Relaxed structures from a DFT study of a C vacancy near the interface of SiO2 on the polar faces of 4H-SiC

They can include metastable forms and reference structures, such as a clean host or a free molecule. Learned potentials proposed many of the starting structures, and made any amorphous part.

A periodic cell (C90H8O63Si120, charge -4), relaxed in r2SCAN:
281
Lattice="11.0972 0 0 -0.4268 11.089 0 -0.8096 0.6209 25.9901" pbc="T T T"
C 4.065 4.636 0.5
C 4.936 1.636 0.629
C 3.171 7.626 0.626
C 7.96 1.038 0.737
C 0.977 5.301 0.733
C 6.162 6.861 0.687
C 8.276 9.025 0.697
C 2.317 10.559 0.75
C 10.85 0.109 0.76
C 1.889 2.381 0.756
C 10.019 3.051 0.781
C 7.037 3.889 0.77
C 9.184 6.064 0.814
C 0.181 8.287 0.782
C 5.302 9.814 0.774
Si 3.63 2.895 1.25
Si 2.758 5.859 1.195
Si 5.745 5.132 1.309
Si 7.023 10.315 1.293
Si 1.467 0.657 1.396
Si 6.596 2.174 1.358
Si 0.614 3.578 1.399
Si 8.737 4.317 1.405
Si -0.223 6.589 1.443
Si 7.852 7.318 1.365
Si 4.873 8.092 1.37
Si 1.897 8.819 1.373
Si 9.987 9.493 1.392
Si 4.034 11.034 1.39
Si 9.631 1.36 1.507
C 2.753 5.848 3.119
C 6.596 2.15 3.229
C 3.622 2.904 3.156
C 5.733 5.108 3.189
C 7.878 7.314 3.23
C 4.882 8.065 3.205
C 1.895 8.803 3.214
C 7.028 10.308 3.186
C 4.034 11.047 3.222
C 1.47 0.664 3.253
C 9.602 1.384 3.331
C 0.622 3.607 3.264
C 8.739 4.35 3.265
C -0.224 6.569 3.283
C 9.994 9.519 3.255
Si 5.312 3.385 3.85
Si 2.35 4.135 3.833
Si 4.457 6.359 3.846
Si 6.148 0.421 3.881
Si 3.199 1.166 3.878
Si 0.219 1.885 3.931
Si 8.293 2.626 3.901
Si 10.449 4.847 3.903
Si 7.437 5.595 3.861
Si 1.502 7.094 3.872
Si 9.582 7.802 3.898
Si 6.57 8.561 3.86
Si 0.632 10.01 3.904
Si 8.715 10.74 3.911
Si 3.604 9.311 4.09
C 6.163 0.417 5.744
C 3.185 1.184 5.749
C 5.319 3.376 5.744
C 2.346 4.134 5.74
C 7.445 5.591 5.747
C 4.466 6.333 5.718
C 1.49 7.077 5.738
C 6.597 8.551 5.729
C 0.2 1.895 5.801
C 8.294 2.631 5.777
C 10.441 4.85 5.776
C 9.588 7.8 5.774
C 0.609 10.025 5.768
C 8.713 10.749 5.787
Si 5.714 5.13 6.343
Si 7.844 7.341 6.348
Si 4.659 8.286 6.318
Si 2.217 8.898 6.33
Si 3.952 10.707 6.324
Si 1.511 0.639 6.374
Si 9.577 1.386 6.375
Si 6.562 2.102 6.361
Si 3.615 2.866 6.364
Si 0.648 3.629 6.369
Si 8.728 4.359 6.365
Si 2.774 5.883 6.352
Si -0.182 6.6 6.356
Si 10.035 9.53 6.381
Si 6.973 10.263 6.367
C 5.73 5.111 8.246
C 7.864 7.33 8.242
C 1.485 0.665 8.292
C 9.578 1.389 8.262
C 6.581 2.126 8.262
C 3.616 2.888 8.286
C 0.648 3.629 8.262
C 8.732 4.357 8.257
C 2.764 5.851 8.279
C -0.21 6.583 8.251
C 4.894 8.058 8.317
C 1.903 8.797 8.33
C 10.01 9.533 8.286
C 7.007 10.275 8.286
C 4.037 11.026 8.337
Si 10.042 3.106 8.836
Si 6.987 3.855 8.823
Si 9.166 6.121 8.813
Si 7.865 0.908 8.894
Si 4.877 1.629 8.911
Si 1.918 2.392 8.902
Si 4.033 4.615 8.894
Si 1.063 5.356 8.89
Si 6.15 6.845 8.869
Si 3.195 7.588 8.895
Si 0.221 8.309 8.88
Si 8.291 9.048 8.882
Si 5.288 9.778 8.9
Si 2.349 10.508 8.896
Si -0.653 11.259 8.888
C 10.052 3.096 10.716
C 6.987 3.848 10.694
C 9.164 6.118 10.682
C 7.877 0.922 10.832
C 1.91 2.409 10.836
C 4.039 4.614 10.83
C 1.053 5.345 10.827
C 6.176 6.821 10.803
C 3.191 7.565 10.845
C 0.183 8.293 10.808
C 8.293 9.045 10.805
C 5.313 9.785 10.849
C 2.323 10.528 10.827
C -0.666 11.272 10.806
C 4.883 1.662 10.884
Si 8.732 4.356 11.098
Si 1.476 0.672 11.405
Si 9.587 1.422 11.434
Si 6.601 2.165 11.439
Si 0.609 3.623 11.441
Si 5.773 5.093 11.383
Si 2.767 5.849 11.446
Si -0.258 6.566 11.389
Si 7.882 7.298 11.381
Si 4.903 8.058 11.446
Si 1.895 8.8 11.407
Si 10.011 9.538 11.39
Si 7.015 10.277 11.433
Si 3.607 2.904 11.485
Si 4.021 11.001 11.462
C 8.739 4.339 12.833
C 1.474 0.679 13.285
C 5.814 5.077 13.288
C -0.284 6.532 13.314
C 7.904 7.273 13.302
C 1.876 8.795 13.311
C 10.014 9.562 13.282
C 7.024 10.28 13.346
C 9.584 1.454 13.442
C 6.623 2.175 13.399
C 0.565 3.626 13.424
C 2.782 5.855 13.377
C 4.92 8.053 13.428
C 4.019 10.983 13.418
C 3.58 2.921 13.479
Si 7.635 5.44 13.802
Si 8.355 2.877 13.884
Si 10.197 4.794 13.856
Si 4.551 6.298 13.923
Si 1.421 7.071 13.9
Si 9.599 7.815 13.851
Si 0.618 10.043 13.889
Si 8.73 10.782 13.932
Si 6.169 0.426 13.959
Si 3.164 1.148 13.964
Si 0.222 1.876 13.992
Si 5.346 3.408 13.961
Si 2.249 4.191 14.04
Si 6.66 8.526 13.966
Si 3.557 9.219 14.025
C 8.721 4.406 15.159
H 1.264 7.139 15.351
O 9.544 7.95 15.497
O 6.061 0.431 15.593
O 2.958 1.034 15.612
O 5.501 3.611 15.614
O 4.774 6.159 15.573
O 6.987 8.568 15.619
O 0.67 10.209 15.553
O 8.735 10.53 15.582
O 0.418 1.66 15.677
O 2.003 4.47 15.68
O 3.33 8.954 15.669
Si 8.489 9.014 16.126
Si 1.53 0.547 16.218
H 8.701 4.449 16.245
Si 5.182 4.907 16.518
Si 6.212 0.754 17.14
H 10.383 1.723 17.058
Si 2.406 5.131 17.1
O 2.447 6.748 17.129
Si 3.079 8.247 17.107
O 7.43 1.797 17.335
O 3.887 4.572 17.441
O 6.274 5.277 17.659
O 8.752 8.965 17.706
O 4.873 1.458 17.75
O 4.539 8.179 17.8
O 1.225 11.503 17.831
O 10.01 1.543 17.937
O 6.071 10.421 17.888
O 2.095 9.099 18.084
O 1.502 4.588 18.336
Si 8.603 2.155 18.383
O 8.72 3.776 18.534
Si 5.571 9.074 18.641
O 8.942 6.486 18.709
Si 8.387 7.998 18.936
Si 1.479 10.328 18.94
Si 4.549 2.216 19.147
O 6.775 8.076 19.056
Si 5.875 5.037 19.246
O 2.987 2.606 19.292
O 5.488 3.481 19.421
Si 8.695 5.081 19.494
Si 1.879 3.715 19.661
H 4.828 5.932 19.728
O 0.065 10.018 19.654
O 8.169 1.448 19.774
O 4.842 9.553 19.988
O 7.217 5.234 20.138
O 0.519 3.01 20.193
O 2.503 10.675 20.173
O 4.964 1.163 20.29
O 9.046 8.593 20.273
O 9.793 4.876 20.653
Si 4.056 10.768 20.686
Si -1.002 9.69 20.827
O 2.433 4.66 20.882
Si 8.665 1.166 21.285
Si -0.517 3.611 21.305
O 9.255 10.988 21.302
O 9.521 2.478 21.715
O 1.036 6.694 21.746
O -0.231 9.015 22.072
O 7.338 0.937 22.191
Si 1.658 5.259 22.193
O 4.525 10.674 22.226
O 0.419 4.216 22.494
Si 0.195 7.63 22.78
Si 5.619 11.539 23.088
O 9.962 6.788 23.201
O 2.537 5.528 23.506
O 5.212 1.601 23.803
O 1.159 7.912 24.036
O 8.856 4.445 24.078
O 4.075 3.705 24.188
O 2.63 1.568 24.343
O 9.763 2.026 24.306
O 5.074 5.997 24.285
O 3.934 8.184 24.257
O 6.664 8.266 24.256
O 2.368 10.109 24.314
O 8.701 10.385 24.316
O 6.169 10.666 24.3
O -0.001 11.246 24.319
Si 9.585 5.87 24.488
Si 3.682 5.181 24.631
Si 4.066 2.217 24.763
Si 5.32 7.516 24.833
Si 2.448 8.565 24.795
Si 7.316 9.674 24.855
Si 1.498 11.317 24.92
Si 9.636 11.624 24.905
Si 8.805 3.118 25.06
O 7.448 2.144 25.313
O -0.092 5.684 25.278
O 8.515 6.737 25.34
H 0.996 3.015 25.652
H 6.268 4.5 25.667
H -0.667 8.862 25.678
H 4.454 10.442 25.674

A periodic cell (C90H8O63Si120, charge -4), relaxed in r2SCAN:
281
Lattice="11.0972 0 0 -0.4268 11.089 0 -0.8096 0.6209 25.9901" pbc="T T T"
C 4.082 4.612 0.487
C 4.958 1.613 0.635
C 6.202 6.826 0.643
C 3.197 7.601 0.601
C 7.987 1.029 0.731
C 0.997 5.278 0.723
C 8.306 9.009 0.684
C 5.335 9.799 0.748
C 10.878 0.091 0.76
C 1.916 2.359 0.76
C 10.038 3.04 0.771
C 7.056 3.871 0.757
C 9.207 6.047 0.802
C 0.214 8.267 0.793
C 2.346 10.537 0.76
Si 3.657 2.873 1.25
Si 2.78 5.831 1.174
Si 5.76 5.107 1.29
Si 7.877 7.302 1.346
Si 4.924 8.054 1.288
Si 7.058 10.305 1.275
Si 1.488 0.64 1.4
Si 6.614 2.164 1.353
Si 0.63 3.551 1.395
Si 8.755 4.302 1.385
Si -0.204 6.567 1.438
Si 1.93 8.791 1.357
Si 10.014 9.477 1.387
Si 4.067 11.014 1.373
Si 9.665 1.349 1.502
C 2.763 5.814 3.104
C 4.945 8.01 3.109
C 6.613 2.141 3.226
C 3.639 2.864 3.171
C 5.744 5.091 3.176
C 7.896 7.304 3.216
C 1.946 8.762 3.228
C 7.061 10.3 3.172
C 4.079 11 3.236
C 1.503 0.633 3.27
C 9.624 1.375 3.329
C 0.633 3.586 3.261
C 8.748 4.341 3.252
C -0.213 6.552 3.28
C 10.034 9.503 3.263
Si 5.328 3.375 3.839
Si 2.357 4.1 3.828
Si 7.441 5.589 3.848
Si 4.46 6.333 3.813
Si 6.597 8.559 3.827
Si 6.202 0.416 3.871
Si 3.228 1.121 3.875
Si 0.238 1.866 3.918
Si 8.315 2.615 3.894
Si 10.458 4.824 3.894
Si 1.509 7.04 3.863
Si 9.591 7.785 3.888
Si 3.717 9.204 3.885
Si 0.677 9.982 3.896
Si 8.747 10.735 3.9
C 5.319 3.399 5.741
C 2.349 4.078 5.736
C 7.422 5.608 5.734
C 4.398 6.387 5.681
C 1.433 6.997 5.747
C 6.529 8.612 5.692
C 6.236 0.472 5.753
C 3.242 1.088 5.778
C 0.23 1.861 5.797
C 8.318 2.639 5.77
C 10.43 4.822 5.77
C 9.557 7.794 5.769
C 0.702 9.967 5.79
C 8.762 10.744 5.78
Si 4.408 8.521 6.185
Si 5.679 5.182 6.336
Si 7.782 7.368 6.341
Si 1.528 0.618 6.406
Si 9.595 1.386 6.385
Si 6.601 2.164 6.378
Si 3.635 2.849 6.384
Si 0.643 3.605 6.379
Si 8.712 4.37 6.364
Si 2.764 5.832 6.357
Si -0.249 6.556 6.374
Si 10.048 9.505 6.396
Si 7.018 10.271 6.371
Si 2.004 8.667 6.461
Si 4.163 10.928 6.461
C 8.71 4.375 8.248
C 5.7 5.145 8.236
C 7.825 7.355 8.232
C 1.478 0.669 8.303
C 9.571 1.403 8.265
C 6.574 2.156 8.272
C 3.606 2.899 8.292
C 0.63 3.631 8.265
C 2.739 5.857 8.278
C -0.245 6.586 8.26
C 4.817 8.129 8.262
C 9.996 9.54 8.288
C 6.996 10.297 8.285
C 1.856 8.792 8.359
C 4.036 11.07 8.366
Si 6.972 3.893 8.84
Si 9.124 6.131 8.83
Si 6.095 6.895 8.843
Si 7.859 0.932 8.915
Si 1.904 2.406 8.924
Si 10.018 3.126 8.857
Si 4.012 4.633 8.908
Si 1.036 5.359 8.909
Si 3.175 7.589 8.928
Si 0.169 8.308 8.928
Si 8.269 9.066 8.895
Si 5.283 9.794 8.933
Si 2.328 10.524 8.935
Si -0.671 11.269 8.908
Si 4.874 1.678 8.963
C 10.024 3.121 10.726
C 6.969 3.877 10.704
C 9.131 6.133 10.691
C 7.863 0.946 10.841
C 1.895 2.423 10.836
C 4.014 4.63 10.825
C 1.027 5.357 10.833
C 6.14 6.854 10.781
C 0.163 8.306 10.821
C 8.273 9.069 10.799
C 2.31 10.537 10.834
C -0.682 11.283 10.805
C 4.868 1.675 10.893
C 3.166 7.58 10.854
C 5.296 9.807 10.857
Si 8.708 4.377 11.144
Si 1.454 0.69 11.42
Si 5.749 5.114 11.395
Si -0.294 6.578 11.414
Si 7.859 7.319 11.392
Si 1.871 8.809 11.43
Si 9.989 9.554 11.406
Si 7.004 10.3 11.448
Si 9.582 1.448 11.46
Si 6.586 2.197 11.466
Si 3.591 2.921 11.501
Si 0.579 3.628 11.467
Si 2.741 5.858 11.46
Si 4.881 8.076 11.465
Si 4.007 11.02 11.484
C 8.716 4.354 12.88
C 1.464 0.683 13.289
C 5.789 5.093 13.286
C -0.31 6.547 13.316
C 7.881 7.292 13.297
C 1.856 8.802 13.321
C 9.994 9.582 13.288
C 9.572 1.469 13.44
C 6.6 2.192 13.404
C 0.546 3.635 13.426
C 2.757 5.865 13.381
C 4.899 8.066 13.43
C 7.007 10.296 13.352
C 4.005 10.993 13.423
C 3.559 2.932 13.477
Si 9.574 7.83 13.837
Si 8.338 2.879 13.941
Si 5.325 3.425 13.949
Si 10.187 4.812 13.906
Si 7.605 5.465 13.853
Si 4.529 6.308 13.927
Si 1.391 7.075 13.911
Si 0.597 10.054 13.897
Si 8.713 10.804 13.943
Si 6.157 0.445 13.968
Si 3.147 1.16 13.966
Si 0.207 1.887 13.98
Si 2.228 4.199 14.046
Si 6.644 8.538 13.971
Si 3.54 9.228 14.034
C 8.709 4.416 15.204
H 1.236 7.14 15.363
O 9.523 7.962 15.488
O 6.035 0.435 15.6
O 2.945 1.043 15.614
O 5.468 3.622 15.609
O 4.731 6.17 15.58
O 6.967 8.587 15.624
O 0.657 10.217 15.559
O 8.722 10.542 15.59
O 0.405 1.667 15.671
O 2.024 4.456 15.69
O 3.315 8.963 15.675
Si 8.474 9.022 16.125
Si 1.514 0.56 16.217
H 8.693 4.462 16.29
Si 5.171 4.92 16.515
H 10.362 1.73 17.031
Si 6.194 0.758 17.145
Si 2.403 5.134 17.105
O 2.426 6.753 17.136
Si 3.068 8.247 17.109
O 7.405 1.803 17.351
O 3.886 4.592 17.463
O 6.268 5.28 17.657
O 8.741 8.968 17.705
O 4.854 1.46 17.754
O 4.53 8.176 17.799
O 1.216 11.513 17.832
O 9.998 1.55 17.916
O 6.055 10.425 17.894
O 2.092 9.106 18.09
O 1.494 4.587 18.337
Si 8.596 2.155 18.378
O 8.711 3.774 18.551
Si 5.56 9.073 18.638
O 8.934 6.489 18.717
Si 8.378 8.002 18.934
Si 1.474 10.337 18.936
Si 4.539 2.218 19.15
O 6.766 8.079 19.059
Si 5.862 5.042 19.242
O 2.974 2.595 19.295
O 5.47 3.487 19.432
Si 8.681 5.084 19.5
O 0.06 10.02 19.648
Si 1.87 3.708 19.655
H 4.82 5.942 19.726
O 8.18 1.436 19.772
O 4.828 9.549 19.987
O 7.202 5.239 20.139
O 0.506 3.012 20.191
O 2.493 10.683 20.177
O 4.962 1.164 20.293
O 9.035 8.601 20.272
O 9.78 4.882 20.662
Si 4.049 10.769 20.682
Si 10.093 9.69 20.82
O 2.435 4.644 20.88
Si 8.671 1.163 21.282
Si -0.528 3.614 21.303
O 9.266 10.99 21.314
O 9.514 2.481 21.722
O 1.052 6.686 21.735
O -0.225 9.008 22.059
O 7.343 0.929 22.188
Si 1.661 5.246 22.184
O 4.523 10.67 22.223
O 0.415 4.215 22.491
Si 0.206 7.624 22.76
Si 5.63 11.521 23.08
O 9.978 6.781 23.191
O 2.544 5.507 23.5
O 5.23 1.574 23.821
O 1.173 7.907 24.016
O 8.877 4.435 24.069
O 4.091 3.68 24.186
O 3.959 8.165 24.237
O 6.694 8.245 24.227
O 9.788 2.012 24.308
O 5.088 5.969 24.252
O 2.399 10.096 24.311
O 8.726 10.372 24.307
O 6.19 10.641 24.284
O 0.023 11.221 24.329
O 2.64 1.554 24.35
Si 9.607 5.859 24.475
Si 3.694 5.158 24.615
Si 4.081 2.195 24.766
Si 5.351 7.486 24.793
Si 2.469 8.545 24.768
Si 7.342 9.655 24.835
Si 1.523 11.295 24.923
Si 9.658 11.609 24.902
Si 8.825 3.108 25.051
O 7.468 2.137 25.306
O -0.074 5.665 25.269
O 8.548 6.74 25.33
H 4.49 10.464 25.649
H 1.023 2.99 25.656
H 6.285 4.476 25.653
H -0.621 8.845 25.689

A periodic cell (C90H8O63Si120, charge -3, net moment 1 μB), relaxed in r2SCAN:
281
Lattice="11.0972 0 0 -0.4268 11.089 0 -0.8096 0.6209 25.9901" pbc="T T T"
C 4.083 4.609 0.493
C 4.957 1.611 0.641
C 6.2 6.824 0.645
C 3.196 7.594 0.602
C 7.987 1.022 0.728
C 0.995 5.276 0.722
C 8.304 9.005 0.686
C 5.334 9.795 0.748
C 10.877 0.089 0.763
C 1.911 2.355 0.763
C 10.038 3.033 0.777
C 7.058 3.866 0.759
C 9.207 6.044 0.803
C 0.212 8.264 0.794
C 2.346 10.531 0.76
Si 3.651 2.869 1.248
Si 2.775 5.829 1.173
Si 5.764 5.107 1.287
Si 7.876 7.298 1.345
Si 4.92 8.051 1.285
Si 7.057 10.302 1.27
Si 1.49 0.632 1.397
Si 6.619 2.157 1.351
Si 0.63 3.554 1.393
Si 8.756 4.299 1.39
Si -0.204 6.563 1.437
Si 1.931 8.785 1.357
Si 10.014 9.473 1.386
Si 4.067 11.008 1.375
Si 9.657 1.345 1.5
C 2.76 5.815 3.106
C 4.945 8.007 3.108
C 6.615 2.14 3.227
C 3.641 2.865 3.168
C 5.744 5.09 3.174
C 7.896 7.303 3.215
C 1.945 8.763 3.229
C 7.061 10.302 3.171
C 4.077 10.998 3.237
C 1.502 0.634 3.268
C 9.626 1.372 3.329
C 0.635 3.585 3.262
C 8.748 4.341 3.255
C -0.212 6.55 3.28
C 10.034 9.5 3.261
Si 5.328 3.376 3.844
Si 2.361 4.101 3.828
Si 7.442 5.589 3.85
Si 4.461 6.331 3.816
Si 6.598 8.558 3.83
Si 6.198 0.417 3.873
Si 3.229 1.123 3.876
Si 0.239 1.866 3.928
Si 8.315 2.619 3.895
Si 10.456 4.825 3.897
Si 1.507 7.044 3.865
Si 9.591 7.785 3.891
Si 3.716 9.203 3.884
Si 0.675 9.981 3.898
Si 8.75 10.73 3.903
C 5.319 3.404 5.742
C 2.348 4.084 5.737
C 7.422 5.612 5.735
C 4.398 6.395 5.681
C 1.432 7.001 5.747
C 6.528 8.617 5.693
C 6.236 0.477 5.752
C 3.242 1.093 5.775
C 0.23 1.866 5.8
C 8.318 2.643 5.771
C 10.43 4.826 5.771
C 9.557 7.798 5.769
C 0.703 9.972 5.789
C 8.762 10.748 5.781
Si 4.412 8.524 6.194
Si 5.679 5.188 6.339
Si 7.782 7.373 6.343
Si 1.528 0.622 6.408
Si 9.594 1.39 6.388
Si 6.6 2.169 6.38
Si 3.635 2.853 6.386
Si 0.643 3.61 6.383
Si 8.712 4.374 6.368
Si 2.765 5.838 6.359
Si -0.249 6.561 6.376
Si 10.048 9.509 6.399
Si 7.018 10.275 6.373
Si 2.004 8.671 6.465
Si 4.164 10.933 6.466
C 8.71 4.378 8.248
C 5.699 5.148 8.235
C 7.825 7.359 8.23
C 1.478 0.672 8.301
C 9.571 1.406 8.265
C 6.574 2.16 8.271
C 3.605 2.902 8.29
C 0.63 3.635 8.266
C 2.738 5.86 8.277
C -0.245 6.589 8.259
C 4.817 8.132 8.258
C 9.996 9.543 8.287
C 6.996 10.301 8.283
C 1.855 8.795 8.359
C 4.036 11.074 8.367
Si 6.971 3.897 8.84
Si 9.124 6.135 8.83
Si 6.095 6.898 8.843
Si 7.858 0.935 8.915
Si 1.903 2.409 8.924
Si 10.018 3.128 8.858
Si 4.011 4.636 8.908
Si 1.036 5.362 8.91
Si 3.175 7.593 8.929
Si 0.168 8.31 8.929
Si 8.269 9.069 8.895
Si 5.283 9.798 8.934
Si 2.328 10.527 8.935
Si -0.671 11.273 8.909
Si 4.874 1.683 8.964
C 10.025 3.122 10.728
C 6.968 3.879 10.702
C 9.132 6.135 10.688
C 7.862 0.947 10.837
C 1.894 2.424 10.836
C 4.013 4.632 10.824
C 1.027 5.36 10.831
C 6.138 6.857 10.779
C 0.161 8.307 10.821
C 8.274 9.071 10.798
C 2.311 10.539 10.832
C -0.681 11.287 10.805
C 4.868 1.681 10.894
C 3.167 7.581 10.852
C 5.297 9.809 10.856
Si 8.707 4.38 11.146
Si 1.456 0.691 11.419
Si 5.749 5.118 11.393
Si -0.292 6.577 11.415
Si 7.857 7.322 11.391
Si 1.872 8.811 11.431
Si 9.988 9.558 11.407
Si 7.003 10.302 11.448
Si 9.576 1.448 11.459
Si 6.589 2.198 11.467
Si 3.588 2.925 11.503
Si 0.582 3.635 11.465
Si 2.74 5.861 11.46
Si 4.881 8.08 11.465
Si 4.008 11.022 11.486
C 8.711 4.364 12.88
C 1.462 0.691 13.287
C 5.785 5.098 13.279
C -0.309 6.551 13.318
C 7.882 7.3 13.291
C 1.856 8.81 13.319
C 9.995 9.584 13.286
C 7.006 10.302 13.349
C 9.572 1.471 13.437
C 6.601 2.197 13.404
C 0.548 3.64 13.422
C 2.757 5.872 13.378
C 4.899 8.071 13.428
C 4.003 10.999 13.422
C 3.56 2.938 13.476
Si 9.573 7.834 13.843
Si 8.341 2.89 13.939
Si 10.182 4.813 13.905
Si 7.601 5.474 13.868
Si 4.529 6.313 13.93
Si 1.392 7.084 13.91
Si 0.597 10.06 13.898
Si 8.714 10.805 13.942
Si 6.155 0.45 13.969
Si 3.146 1.166 13.969
Si 0.206 1.892 13.99
Si 5.326 3.432 13.955
Si 2.228 4.205 14.047
Si 6.645 8.543 13.973
Si 3.539 9.233 14.036
C 8.718 4.415 15.206
H 1.239 7.151 15.361
O 9.521 7.969 15.489
O 6.04 0.441 15.598
O 2.943 1.049 15.613
O 5.472 3.631 15.608
O 4.732 6.177 15.578
O 6.967 8.593 15.621
O 0.656 10.225 15.557
O 8.72 10.548 15.587
O 0.407 1.675 15.672
O 2.01 4.472 15.685
O 3.314 8.965 15.672
Si 8.472 9.03 16.129
Si 1.514 0.565 16.223
H 8.708 4.455 16.293
Si 5.172 4.928 16.518
H 10.364 1.74 17.044
Si 6.198 0.76 17.147
Si 2.4 5.141 17.105
O 2.423 6.759 17.132
Si 3.068 8.252 17.112
O 7.41 1.805 17.348
O 3.882 4.594 17.453
O 6.267 5.29 17.659
O 8.741 8.974 17.707
O 1.641 0.429 17.834
O 4.857 1.46 17.755
O 4.53 8.181 17.797
O 9.999 1.55 17.925
O 6.059 10.425 17.889
O 2.092 9.114 18.087
O 1.494 4.591 18.338
Si 8.595 2.159 18.382
O 8.712 3.778 18.551
Si 5.562 9.076 18.638
O 8.937 6.493 18.717
Si 8.378 8.004 18.936
Si 1.474 10.341 18.939
Si 4.541 2.222 19.149
O 6.766 8.081 19.058
Si 5.863 5.048 19.245
O 2.977 2.599 19.293
O 5.474 3.491 19.426
Si 8.683 5.088 19.499
Si 1.872 3.71 19.654
H 4.819 5.943 19.73
O 0.06 10.024 19.651
O 8.177 1.44 19.775
O 4.83 9.555 19.986
O 7.204 5.244 20.141
O 0.509 3.014 20.193
O 2.494 10.688 20.178
O 4.963 1.171 20.296
O 9.035 8.604 20.274
O 9.781 4.884 20.663
Si 4.05 10.774 20.68
Si 10.092 9.694 20.82
O 2.436 4.644 20.882
Si 8.672 1.167 21.282
Si -0.527 3.616 21.301
O 9.266 10.993 21.32
O 9.516 2.483 21.727
O 1.054 6.689 21.739
O -0.228 9.011 22.064
O 7.347 0.931 22.196
Si 1.66 5.246 22.183
O 4.522 10.673 22.224
O 0.413 4.218 22.495
Si 0.202 7.625 22.757
Si 5.632 11.519 23.077
O 9.976 6.78 23.195
O 2.541 5.507 23.505
O 5.237 1.57 23.832
O 1.165 7.905 24.023
O 8.869 4.432 24.079
O 4.088 3.676 24.195
O 3.958 8.155 24.24
O 6.696 8.239 24.233
O 9.796 2.011 24.313
O 5.091 5.962 24.261
O 2.404 10.091 24.318
O 8.728 10.367 24.316
O 6.189 10.636 24.285
O 0.024 11.214 24.332
O 2.644 1.549 24.359
Si 9.606 5.856 24.473
Si 3.693 5.156 24.611
Si 4.085 2.19 24.765
Si 5.351 7.481 24.791
Si 2.467 8.537 24.763
Si 7.341 9.651 24.832
Si 1.524 11.289 24.92
Si 9.66 11.606 24.9
Si 8.829 3.103 25.05
O 7.474 2.127 25.311
O -0.077 5.658 25.273
O 8.546 6.732 25.335
H 4.491 10.459 25.649
H 1.018 2.984 25.659
H 6.286 4.474 25.655
H -0.622 8.841 25.689
